Relaxed crystal structures

MnFe4 (Fmmm), relaxed in revTPSS:
{"group": "Fmmm", "cell": {"a": 2.778, "b": 3.932, "c": 19.823}, "sites": [["Mn", "4a", 0, 0, 0], ["Fe", "8i", 0, 0, 0.1997], ["Fe", "8i", 0, 0, 0.4006]]}
